Relaxed structures: R-3m NaHF2(11-20) on Fd-3m Si(110)

3 cells of NaHF2(11-20) on 4 of Si(110), with [1-102] along [1-1-1]; the film is strained by +4.5% and +0.0% in the plane and −3.1% along its normal. The learned potential PET-MAD placed the film on the substrate, for up to three pairs of terminations. DFT then relaxed up to 6 Å on each side of the interface, with the rest of the substrate held and the rest of the film rigid, and the same atoms of each slab alone.

The interface (66 F, 41 H, 33 Na and 96 Si atoms), relaxed in r2SCAN+rVV10:
236
Lattice="7.6806 5.431 0 -7.6806 5.431 0 0 0 56" pbc="T T F"
H 0.008 2.223 7.287
H -5.749 4.58 7.287
H -1.909 4.58 7.287
H 1.932 4.58 7.287
H 5.772 4.58 7.287
H -3.832 7.654 7.287
H 0.008 7.654 7.287
H 3.848 7.654 7.287
Si 0.008 1.355 8.504
Si -5.753 5.451 8.502
Si -1.913 5.451 8.502
Si 1.927 5.451 8.502
Si 5.768 5.451 8.502
Si -3.832 6.786 8.504
Si 0.008 6.786 8.504
Si 3.849 6.786 8.504
Si -3.834 2.723 10.403
Si 0.006 2.723 10.403
Si 3.846 2.723 10.403
Si -5.754 4.077 10.402
Si -1.914 4.077 10.402
Si 1.927 4.077 10.402
Si 5.767 4.077 10.402
Si 0.006 8.154 10.403
Si 0.004 1.359 12.315
Si -5.758 5.435 12.317
Si -1.918 5.435 12.317
Si 1.922 5.435 12.317
Si 5.763 5.435 12.317
Si -3.836 6.79 12.315
Si 0.004 6.79 12.315
Si 3.844 6.79 12.315
Si -3.84 2.716 14.23
Si 0 2.716 14.23
Si 3.84 2.715 14.23
Si -5.76 4.073 14.23
Si -1.92 4.073 14.23
Si 1.92 4.073 14.23
Si 5.76 4.073 14.23
Si 0 8.146 14.23
Si 0 1.358 16.15
Si -5.76 5.431 16.15
Si -1.92 5.431 16.15
Si 1.92 5.431 16.15
Si 5.76 5.431 16.15
Si -3.84 6.789 16.15
Si 0 6.789 16.15
Si 3.84 6.789 16.15
Si -3.84 2.715 18.07
Si 0 2.716 18.07
Si 3.84 2.716 18.07
Si -5.76 4.073 18.07
Si -1.92 4.073 18.07
Si 1.92 4.073 18.07
Si 5.76 4.073 18.07
Si 0 8.146 18.07
Si 0 1.358 19.99
Si -5.76 5.431 19.99
Si -1.92 5.431 19.99
Si 1.92 5.431 19.99
Si 5.76 5.431 19.99
Si -3.84 6.789 19.99
Si 0 6.789 19.99
Si 3.84 6.789 19.99
Si -3.84 2.715 21.911
Si 0 2.716 21.911
Si 3.84 2.715 21.911
Si -5.76 4.073 21.911
Si -1.92 4.073 21.911
Si 1.92 4.073 21.911
Si 5.76 4.073 21.911
Si 0 8.146 21.911
Si 0 1.358 23.831
Si -5.76 5.431 23.831
Si -1.92 5.431 23.831
Si 1.92 5.431 23.831
Si 5.76 5.431 23.831
Si -3.84 6.789 23.831
Si 0 6.789 23.831
Si 3.84 6.789 23.831
Si 1.913 4.062 25.744
Si -1.916 9.494 25.749
Si -0.007 2.712 25.754
Si -1.921 4.075 25.755
Si -3.841 8.141 25.762
Si 0.002 8.135 25.762
Si 3.844 8.142 25.758
Si 1.92 9.498 25.757
Si -0.012 1.422 27.719
Si -1.931 5.433 27.684
Si 1.909 5.427 27.663
Si -5.775 5.516 27.666
Si 5.772 5.48 27.671
Si -3.819 6.814 27.711
Si -0.009 6.779 27.682
Si 3.819 6.774 27.662
Si -1.943 9.116 29.126
Si 1.889 9.137 29.095
Si 1.904 3.925 29.444
Si -1.932 3.947 29.488
Si -0.024 2.608 29.748
Si 3.839 8.022 29.656
Si -3.878 7.998 29.772
Si -0.01 7.966 29.75
F 1.932 4.875 30.927
F -2.068 4.808 30.994
H -3.271 4.149 31.995
Na 2.906 6.684 32.044
Na -1.993 6.956 31.994
H 1.414 4.064 32.056
Na 0.568 1.243 32.251
F 0.374 9.951 32.349
H -0.674 9.517 32.428
F -1.706 9.082 32.555
F -3.656 3.898 32.826
F 1.168 3.591 32.863
F -0.62 6.178 33.729
F 4.406 6.21 33.727
H 0.414 6.632 33.736
H 5.48 6.647 33.749
F -1.162 1.655 33.803
Na -0.91 3.917 33.847
F -3.546 7.084 33.777
F 1.484 7.076 33.752
Na 4.319 3.921 33.91
H -4.601 6.669 33.871
Na 1.816 9.403 33.871
F -5.659 6.265 33.961
Na 0.385 1.189 35.51
H -3.421 3.907 35.535
H 1.652 3.899 35.503
F 2.723 4.334 35.474
F -2.37 4.365 35.508
Na -2.124 6.648 35.485
Na 2.947 6.616 35.489
H -0.845 9.346 35.538
F 0.205 9.768 35.501
F -4.459 3.452 35.572
F 0.609 3.482 35.554
F -1.903 8.921 35.602
F -1.135 1.628 37.178
Na -0.896 3.903 37.179
Na 4.225 3.903 37.179
F -5.777 6.178 37.18
F -0.657 6.178 37.18
F 4.464 6.178 37.18
H -4.736 6.618 37.178
H 0.385 6.618 37.178
H 5.505 6.618 37.178
F -3.696 7.059 37.178
F 1.425 7.059 37.178
Na 1.664 9.334 37.179
Na 0.384 1.188 38.807
F -4.497 3.463 38.808
F 0.624 3.463 38.808
H -3.455 3.903 38.806
H 1.665 3.903 38.806
F -2.416 4.344 38.806
F 2.705 4.344 38.806
Na -2.176 6.619 38.807
Na 2.945 6.619 38.807
F -1.937 8.894 38.808
H -0.895 9.334 38.806
F 0.145 9.775 38.806
F -1.135 1.628 40.434
Na -0.896 3.903 40.435
Na 4.225 3.903 40.435
F -5.777 6.178 40.435
F -0.657 6.178 40.435
F 4.464 6.178 40.435
H -4.736 6.618 40.434
H 0.385 6.618 40.434
H 5.505 6.618 40.434
F -3.696 7.059 40.434
F 1.425 7.059 40.434
Na 1.664 9.334 40.435
Na 0.384 1.188 42.063
F -4.497 3.463 42.063
F 0.624 3.463 42.063
H -3.455 3.903 42.062
H 1.665 3.903 42.062
F -2.416 4.344 42.062
F 2.705 4.344 42.062
Na -2.176 6.619 42.063
Na 2.945 6.619 42.063
F -1.937 8.894 42.063
H -0.895 9.334 42.062
F 0.145 9.775 42.062
F -1.135 1.628 43.69
Na -0.896 3.903 43.691
Na 4.225 3.903 43.691
F -5.777 6.178 43.691
F -0.657 6.178 43.691
F 4.464 6.178 43.691
H -4.736 6.618 43.69
H 0.385 6.618 43.69
H 5.505 6.618 43.69
F -3.696 7.059 43.69
F 1.425 7.059 43.69
Na 1.664 9.334 43.691
Na 0.384 1.188 45.325
Na -2.176 6.619 45.325
Na 2.944 6.619 45.325
F -4.51 3.479 45.371
F 0.61 3.479 45.371
H -3.456 3.904 45.371
H 1.665 3.904 45.371
F -2.4 4.33 45.372
F 2.721 4.33 45.372
F -1.95 8.91 45.371
H -0.896 9.335 45.371
F 0.16 9.761 45.372
F -1.132 1.632 46.987
F -5.778 6.181 46.986
F -0.657 6.181 46.986
F 4.463 6.181 46.986
H -4.734 6.622 46.969
H 0.386 6.622 46.969
H 5.506 6.622 46.969
F -3.692 7.063 46.987
F 1.428 7.063 46.987
Na -0.895 3.905 47.097
Na 4.225 3.905 47.097
Na 1.665 9.336 47.097
Na 0.388 1.192 48.561
F -2.476 4.476 48.65
F 2.644 4.476 48.65
Na -2.172 6.623 48.561
Na 2.948 6.623 48.561
F 0.084 9.907 48.65
F -4.44 3.339 48.656
F 0.681 3.339 48.656
H -3.457 3.907 48.669
H 1.664 3.907 48.669
F -1.879 8.77 48.656
H -0.897 9.338 48.669

The strained slab of R-3m NaHF2(11-20) alone (66 F, 33 H and 33 Na atoms), relaxed in r2SCAN+rVV10:
132
Lattice="7.6806 5.431 0 -7.6806 5.431 0 0 0 30.24" pbc="T T F"
F -4.46 3.358 6.896
F 0.661 3.358 6.897
H -3.476 3.926 6.884
H 1.645 3.925 6.883
F -2.495 4.493 6.902
F 2.625 4.493 6.9
F -1.9 8.789 6.896
H -0.916 9.356 6.883
F 0.065 9.923 6.901
Na 0.367 1.209 6.995
Na -2.193 6.641 6.995
Na 2.926 6.641 6.995
Na -0.915 3.923 8.452
Na 4.205 3.923 8.451
Na 1.645 9.354 8.452
F -1.153 1.65 8.567
F -5.8 6.198 8.57
F -0.679 6.198 8.569
F 4.44 6.198 8.569
H -4.756 6.64 8.585
H 0.365 6.639 8.585
H 5.485 6.639 8.585
F -3.714 7.081 8.567
F 1.406 7.082 8.568
Na 0.361 1.205 10.232
F -4.532 3.496 10.184
F 0.588 3.495 10.184
H -3.478 3.92 10.185
H 1.643 3.92 10.187
F -2.424 4.348 10.183
F 2.697 4.348 10.182
Na -2.199 6.636 10.232
Na 2.922 6.636 10.232
F -1.973 8.926 10.184
H -0.918 9.351 10.184
F 0.137 9.779 10.182
F -1.16 1.645 11.866
Na -0.92 3.919 11.866
Na 4.2 3.919 11.866
F -5.801 6.195 11.867
F -0.681 6.195 11.867
F 4.44 6.195 11.867
H -4.76 6.634 11.866
H 0.36 6.634 11.866
H 5.481 6.635 11.866
F -3.72 7.076 11.866
F 1.4 7.076 11.866
Na 1.64 9.35 11.866
Na 0.36 1.204 13.494
F -4.521 3.479 13.495
F 0.599 3.479 13.495
H -3.48 3.919 13.493
H 1.641 3.919 13.493
F -2.44 4.36 13.493
F 2.68 4.36 13.493
Na -2.2 6.635 13.494
Na 2.92 6.635 13.494
F -1.961 8.91 13.495
H -0.92 9.35 13.493
F 0.12 9.791 13.493
F -1.16 1.645 15.121
Na -0.92 3.919 15.122
Na 4.2 3.919 15.122
F -5.801 6.195 15.123
F -0.681 6.195 15.123
F 4.44 6.195 15.123
H -4.76 6.634 15.121
H 0.36 6.634 15.121
H 5.481 6.635 15.121
F -3.72 7.076 15.121
F 1.4 7.076 15.121
Na 1.64 9.35 15.122
H -3.48 3.919 16.749
H 1.641 3.919 16.749
F -2.44 4.36 16.749
F 2.68 4.36 16.749
H -0.92 9.35 16.749
F 0.12 9.791 16.749
Na 0.36 1.204 16.75
F -4.521 3.479 16.751
F 0.599 3.479 16.751
Na -2.2 6.635 16.75
Na 2.92 6.635 16.75
F -1.961 8.91 16.751
F -1.16 1.645 18.377
Na -0.92 3.919 18.378
Na 4.2 3.919 18.378
F -5.801 6.195 18.379
F -0.681 6.195 18.379
F 4.44 6.195 18.379
H -4.76 6.634 18.377
H 0.36 6.634 18.377
H 5.481 6.635 18.377
F -3.72 7.076 18.377
F 1.4 7.076 18.377
Na 1.64 9.35 18.378
Na 0.36 1.204 20.013
Na -2.2 6.635 20.013
Na 2.92 6.635 20.013
F -4.535 3.495 20.059
F 0.586 3.495 20.059
H -3.48 3.92 20.059
H 1.64 3.92 20.059
F -2.424 4.346 20.059
F 2.696 4.346 20.059
F -1.974 8.926 20.059
H -0.92 9.351 20.059
F 0.136 9.777 20.059
F -1.156 1.648 21.674
F -5.802 6.197 21.674
F -0.682 6.197 21.674
F 4.439 6.197 21.674
H -4.759 6.638 21.657
H 0.362 6.638 21.657
H 5.482 6.638 21.657
F -3.716 7.079 21.674
F 1.404 7.079 21.674
Na -0.919 3.922 21.785
Na 4.201 3.922 21.785
Na 1.641 9.353 21.785
Na 0.364 1.208 23.248
Na -2.197 6.639 23.248
Na 2.924 6.639 23.248
F -4.464 3.355 23.344
F 0.656 3.355 23.344
F -2.5 4.492 23.337
F 2.62 4.492 23.337
F -1.904 8.786 23.344
F 0.06 9.923 23.337
H -3.481 3.923 23.357
H 1.639 3.923 23.357
H -0.921 9.354 23.357
